Relaxed structures: P-6m2 MoP(10-10) on P21/c Ba3As14(001)

10 cells of MoP(10-10) on 1 of Ba3As14(001), with [2-423] along [100]; the film is strained by −3.6% and −4.9% in the plane and +3.1% along its normal. The learned potential PET-MAD placed the film on the substrate, for up to three pairs of terminations. DFT then relaxed up to 6 Å on each side of the interface, with the rest of the substrate held and the rest of the film rigid, and the same atoms of each slab alone.

The slab of P21/c Ba3As14(001) alone (70 As and 15 Ba atoms), relaxed in r2SCAN+rVV10:
85
Lattice="6.8782 0 0 0 13.6813 0 0 0 40.96" pbc="T T F"
As 2.938 2.394 6.652
As 4.498 4.131 6.902
As 4.128 0.272 6.974
As 6.38 0.873 7.261
As 6.065 3.023 8.348
As 2.968 1.213 8.943
Ba 2.201 4.527 9.22
As 4.574 2.401 10.214
Ba 0.149 0.08 10.386
As 2.186 11.069 10.685
As 3.774 12.559 11.672
As 0.848 3.049 11.802
As 6.142 4.858 11.828
Ba 4.745 9.083 12.006
As 2.92 6.112 12.191
As 0.65 6.886 12.272
As 0.808 10.695 12.649
As 2.565 3.901 13.254
As 2.634 0.049 13.59
As 0.395 12.864 13.693
As 2.517 9.876 14.141
As 4.06 11.727 14.066
Ba 5.495 2.136 14.176
As 6.44 5.762 14.183
As 1.138 4.287 15.201
Ba 3.391 6.841 15.461
As 5.644 9.394 15.72
As 0.342 7.919 16.738
Ba 1.287 11.545 16.745
As 4.265 3.805 16.78
As 2.722 1.954 16.855
As 6.387 0.817 17.228
As 4.148 13.632 17.331
As 4.247 9.832 17.679
As 5.991 2.991 18.276
As 6.089 6.791 18.624
As 3.85 7.658 18.727
As 0.637 8.795 19.1
As 3.017 1.078 19.217
Ba 2.072 4.705 19.21
As 5.972 10.646 19.175
As 4.593 2.554 20.235
Ba 6.846 0 20.494
As 2.221 11.128 20.754
As 0.842 3.035 21.814
Ba 4.742 8.977 21.779
As 3.797 12.603 21.772
As 6.177 4.887 21.889
As 2.964 6.024 22.262
As 0.725 6.89 22.365
As 0.824 10.69 22.713
As 2.567 3.85 23.31
As 2.666 0.049 23.657
As 0.427 12.864 23.76
As 4.092 11.727 24.134
Ba 5.527 2.136 24.243
As 2.549 9.876 24.208
As 6.472 5.762 24.25
As 1.17 4.287 25.268
Ba 3.423 6.841 25.528
As 5.676 9.394 25.788
As 4.297 3.805 26.847
As 0.374 7.919 26.805
Ba 1.319 11.545 26.813
As 2.754 1.954 26.922
As 6.419 0.817 27.295
As 4.167 0.001 27.512
As 4.246 9.778 27.732
As 6.04 2.998 28.297
As 6.143 6.801 28.705
As 3.874 7.576 28.772
Ba 2.066 4.642 28.989
As 0.663 8.833 29.159
As 5.966 10.655 29.172
As 3.085 1.192 29.395
As 4.695 2.705 30.294
As 2.163 11.253 30.702
Ba 6.701 13.61 30.706
Ba 4.558 9.215 31.759
As 3.74 12.542 31.95
As 0.697 10.618 32.623
As 0.311 12.702 33.766
As 2.538 13.465 33.924
As 2.294 9.596 34.098
As 3.831 11.376 34.261

The strained slab of P-6m2 MoP(10-10) alone (50 Mo and 50 P atoms), relaxed in r2SCAN+rVV10:
100
Lattice="6.8782 0 0 0 13.6813 0 0 0 25.6" pbc="T T F"
P 2.02 1.009 6.563
P 6.147 2.378 6.561
P 3.395 3.745 6.563
P 0.644 5.114 6.561
P 4.771 6.482 6.563
P 2.02 7.85 6.561
P 6.147 9.218 6.563
P 3.396 10.586 6.561
P 0.644 11.954 6.563
P 4.771 13.323 6.561
Mo 6.834 0.326 7.717
Mo 4.084 1.692 7.717
Mo 1.331 3.062 7.717
Mo 5.46 4.429 7.717
Mo 2.707 5.798 7.717
Mo 6.835 7.165 7.717
Mo 4.082 8.535 7.717
Mo 1.333 9.901 7.717
Mo 5.458 11.271 7.717
Mo 2.708 12.637 7.717
P 3.395 0.325 9.555
P 0.644 1.693 9.555
P 4.771 3.062 9.555
P 2.02 4.43 9.555
P 6.146 5.798 9.555
P 3.396 7.166 9.555
P 0.644 8.534 9.555
P 4.771 9.902 9.555
P 2.02 11.27 9.555
P 6.147 12.638 9.555
Mo 5.459 1.009 10.566
Mo 2.708 2.377 10.567
Mo 6.835 3.746 10.566
Mo 4.083 5.114 10.567
Mo 1.332 6.482 10.566
Mo 5.459 7.85 10.567
Mo 2.708 9.218 10.566
Mo 6.834 10.586 10.567
Mo 4.083 11.954 10.566
Mo 1.332 13.322 10.567
P 2.019 1.009 12.449
P 6.146 2.377 12.449
P 3.395 3.745 12.449
P 0.644 5.114 12.449
P 4.771 6.482 12.449
P 2.019 7.85 12.449
P 6.146 9.218 12.449
P 3.395 10.586 12.449
P 0.644 11.954 12.449
P 4.771 13.322 12.449
Mo 6.834 0.326 13.448
Mo 4.083 1.694 13.448
Mo 1.332 3.062 13.448
Mo 5.459 4.431 13.448
Mo 2.708 5.799 13.448
Mo 6.834 7.167 13.448
Mo 4.083 8.535 13.448
Mo 1.332 9.903 13.448
Mo 5.459 11.271 13.448
Mo 2.708 12.639 13.448
P 3.397 0.326 15.324
P 0.646 1.694 15.324
P 4.772 3.062 15.324
P 2.021 4.43 15.324
P 6.148 5.798 15.324
P 3.397 7.166 15.324
P 0.646 8.534 15.324
P 4.772 9.902 15.324
P 2.021 11.271 15.324
P 6.148 12.639 15.324
Mo 5.462 1.01 16.322
Mo 2.711 2.378 16.322
Mo 6.838 3.746 16.322
Mo 4.087 5.114 16.322
Mo 1.335 6.483 16.322
Mo 5.462 7.851 16.322
Mo 2.711 9.219 16.322
Mo 6.838 10.587 16.322
Mo 4.087 11.955 16.322
Mo 1.335 13.323 16.322
P 2.025 1.009 18.225
P 6.152 2.377 18.225
P 3.401 3.745 18.225
P 0.649 5.113 18.225
P 4.776 6.481 18.225
P 2.025 7.85 18.225
P 6.152 9.218 18.225
P 3.401 10.586 18.225
P 0.649 11.954 18.225
P 4.776 13.322 18.225
Mo 6.84 0.326 19.049
Mo 4.089 1.694 19.049
Mo 1.338 3.062 19.049
Mo 5.465 4.43 19.049
Mo 2.714 5.798 19.049
Mo 6.84 7.166 19.049
Mo 4.089 8.534 19.049
Mo 1.338 9.902 19.049
Mo 5.465 11.271 19.049
Mo 2.714 12.639 19.049
